Relaxed surfaces of WTiO5 (C2/m)

Miller indices refer to the conventional cell with roughly a = 12.3 Å, b = 3.8 Å, c = 7.7 Å, beta = 90.6°. A slab's termination, or an adsorbate's site, needn't be the most stable one. Unless it was free, the lattice is the bulk crystal's, which may come from another functional.

A (111) slab (40 O, 8 Ti and 8 W atoms), relaxed in r2SCAN:
56
Lattice="6.5192 0 0 1.0177 8.5506 0 0 0 28.7978" pbc="T T F"
O 5.978 7.563 6.433
O 3.908 6.959 8.026
W 5.706 7.526 8.102
O 4.685 0.688 8.634
O 0.888 6.849 8.598
Ti 2.573 6.925 9.338
O 2.654 2.323 9.433
O 5.341 6.411 9.926
Ti 4.464 2.065 10.02
O 2.728 8.468 10.072
O 6.415 1.857 10.337
O 4.669 3.855 10.497
W 1.605 1.783 10.846
O 2.784 5.767 10.832
O 3.77 1.264 11.426
W 4.855 5.501 11.356
O 1.722 3.303 11.718
O 6.446 5.177 12.108
O 4.609 7.168 12.317
Ti 1.817 5.289 12.522
O 1.565 0.734 12.558
O 3.794 4.746 12.986
Ti 3.565 0.211 13.096
O 1.728 6.856 13.228
O 5.396 0.172 13.636
O 3.637 2.185 13.942
W 0.604 0.17 14.163
O 1.704 4.245 14.2
W 3.674 3.798 14.635
O 3.591 8.273 14.598
O 0.64 1.783 14.856
O 5.4 3.795 15.162
O 3.567 5.663 15.569
Ti 0.712 3.757 15.702
O 1.501 7.772 15.812
O 2.712 3.233 16.24
Ti 3.478 7.23 16.276
O 0.686 5.351 16.481
O 5.368 7.342 16.69
O 2.555 0.664 17.08
O 0.507 2.704 17.372
W 6.959 7.017 17.442
W 2.672 2.185 17.951
O 2.511 6.752 17.966
O 6.127 0.113 18.301
O 4.381 2.111 18.461
O 2.567 4.05 18.725
Ti 6.333 1.903 18.778
O 6.473 6.108 18.872
O 1.624 1.645 19.364
Ti 2.722 5.593 19.46
O 6.111 3.28 20.164
O 4.406 5.669 20.199
W 6.108 4.993 20.696
O 1.387 5.559 20.771
O 5.836 4.955 22.365

A (001) slab (20 O, 4 Ti and 4 W atoms), relaxed in r2SCAN:
28
Lattice="3.7639 0 0 -1.882 6.2416 0 0 0 30.2608" pbc="T T F"
O 1.882 4.383 7.238
W 1.882 4.46 8.93
O 0 0.036 9.122
O 1.882 2.361 9.207
O 0 4.021 9.197
Ti 0 1.9 9.631
O 1.882 4.419 11.119
O 0 1.824 11.302
Ti 1.882 4.358 12.81
O 0 3.834 13.114
O 0 0.019 13.202
O 1.882 2.176 13.185
W 0 1.809 13.428
O 1.882 4.31 15.1
O 0 1.859 15.161
W 1.882 4.361 16.832
O 1.882 2.336 17.146
O 0 3.993 17.076
O 1.882 6.15 17.059
Ti 0 1.811 17.451
O 1.882 4.345 18.958
O 0 1.75 19.142
Ti 1.882 4.27 20.63
O 1.882 2.149 21.064
O 0 3.809 21.054
O 1.882 6.134 21.138
W 0 1.71 21.33
O 0 1.787 23.023

A (20-1) slab (30 O, 6 Ti and 6 W atoms), relaxed in r2SCAN:
42
Lattice="3.7639 0 0 1.882 9.9016 0 0 0 31.3301" pbc="T T F"
O 1.882 1.271 7.067
W 1.882 1.24 8.76
O 3.764 0.788 8.998
O 1.882 2.873 9.385
O 1.882 5.653 9.74
O 3.764 9.641 10.151
Ti 1.882 4.423 10.778
Ti 1.882 9.679 10.824
O 3.764 3.879 11.357
O 3.764 1.135 11.805
O 1.882 8.202 11.972
O 1.882 5.626 12.408
O 1.882 2.792 12.804
W 3.764 2.883 13.079
W 1.882 7.074 13.414
O 3.764 7.004 13.782
O 3.764 4.237 14.171
O 3.764 1.568 14.397
O 1.882 8.718 14.559
O 1.882 6.003 15.147
Ti 3.764 0.201 15.624
Ti 3.764 5.811 15.706
O 1.882 0.009 16.183
O 3.764 7.196 16.771
O 3.764 4.444 16.933
O 3.764 1.776 17.159
O 1.882 8.91 17.548
W 3.764 8.84 17.916
W 3.764 3.129 18.251
O 1.882 3.22 18.526
O 1.882 0.387 18.922
O 3.764 7.712 19.358
O 3.764 4.878 19.526
O 3.764 2.133 19.973
Ti 3.764 6.235 20.506
Ti 1.882 1.589 20.552
O 1.882 6.273 21.179
O 1.882 0.36 21.59
O 1.882 3.14 21.945
O 3.764 5.224 22.332
W 1.882 4.772 22.57
O 1.882 4.741 24.263

A (201) slab (30 O, 6 Ti and 6 W atoms), relaxed in r2SCAN:
42
Lattice="3.7639 0 0 -1.882 9.9919 0 0 0 32.2037" pbc="T T F"
O 0.102 0.505 7.415
W 0.136 0.332 9.093
O 1.96 0.369 9.44
O 1.916 8.53 9.552
O 0.038 2.041 10.001
O 0.024 6.917 10.715
Ti 1.704 7.299 10.911
Ti 0.02 2.465 11.723
O 1.904 3.054 11.915
O 1.915 5.75 12.215
O 1.759 8.445 12.438
O 0.016 1.002 12.634
O 0.026 4.088 13.212
W 1.924 4.443 13.389
W 1.846 9.431 13.941
O -0.026 9.827 14.15
O 1.881 2.79 14.588
O 1.89 5.439 14.89
O 1.873 8.109 15.092
O -0.022 0.918 15.389
Ti 1.863 1.42 15.637
Ti 1.863 6.462 16.521
O -0.021 6.964 16.768
O -0.009 9.765 17.066
O 1.893 2.443 17.268
O 1.883 5.092 17.571
O 1.857 8.046 18.008
W -0.036 8.443 18.218
W 1.927 3.439 18.769
O 0.029 3.793 18.946
O 0.018 6.879 19.523
O -0.122 9.428 19.72
O 1.918 2.131 19.943
O 1.907 4.827 20.243
Ti 0.023 5.417 20.435
Ti 1.707 0.582 21.247
O 0.028 0.964 21.443
O 0.043 5.841 22.157
O 0.039 9.344 22.606
O 1.967 7.513 22.718
W 0.147 7.55 23.065
O 0.111 7.377 24.743

A (100) slab (40 O, 8 Ti and 8 W atoms), relaxed in r2SCAN:
56
Lattice="3.7639 0 0 0 15.4895 0 0 0 25.7396" pbc="T T F"
O 1.844 1.977 6.731
O 1.868 8.335 7.152
O 1.935 4.807 7.305
O 1.882 11.564 7.26
O 0.095 13.726 7.405
Ti 1.829 13.308 7.707
W 1.819 3.061 8.029
Ti 2.028 6.439 8.111
W 1.777 9.834 8.064
O 3.728 10.034 8.078
O 3.761 6.735 8.204
O 0.001 3.272 8.334
O 1.883 13.325 9.534
O 1.918 2 9.61
O 1.876 9.441 9.804
O 1.904 5.84 9.926
O 1.904 15.29 11.308
Ti 1.907 1.588 11.366
W 1.909 13.305 11.401
O 1.9 11.54 11.479
O 1.899 3.82 11.647
W 1.89 5.561 11.711
Ti 1.896 9.356 11.735
O 1.899 7.661 11.783
O 0.02 13.442 11.768
O 0.022 1.823 11.93
O 0.016 5.774 12.084
O 0.015 9.625 12.255
O 1.9 13.492 13.413
O 1.899 1.854 13.585
O 1.903 5.805 13.738
O 1.895 9.675 13.9
Ti 0.018 13.761 13.933
O 0.019 15.456 13.884
W 0.009 2.067 13.958
O 0.017 3.808 14.021
O 0.019 11.577 14.188
Ti 0.025 6.04 14.303
W 0.004 9.812 14.267
O 0.018 7.828 14.361
O 0.022 1.787 15.743
O 0 13.675 15.863
O 0.035 5.627 16.058
O 0.019 9.794 16.135
O 1.881 4.353 17.333
O 1.879 0.89 17.464
Ti 0.146 1.187 17.557
W 3.699 4.565 17.639
O 1.849 13.079 17.587
W 3.661 13.28 17.603
Ti 0.073 9.81 17.962
O 1.807 9.393 18.264
O 0.052 2.819 18.362
O 0.006 11.553 18.411
O 3.75 14.779 18.515
O 3.724 5.648 18.937
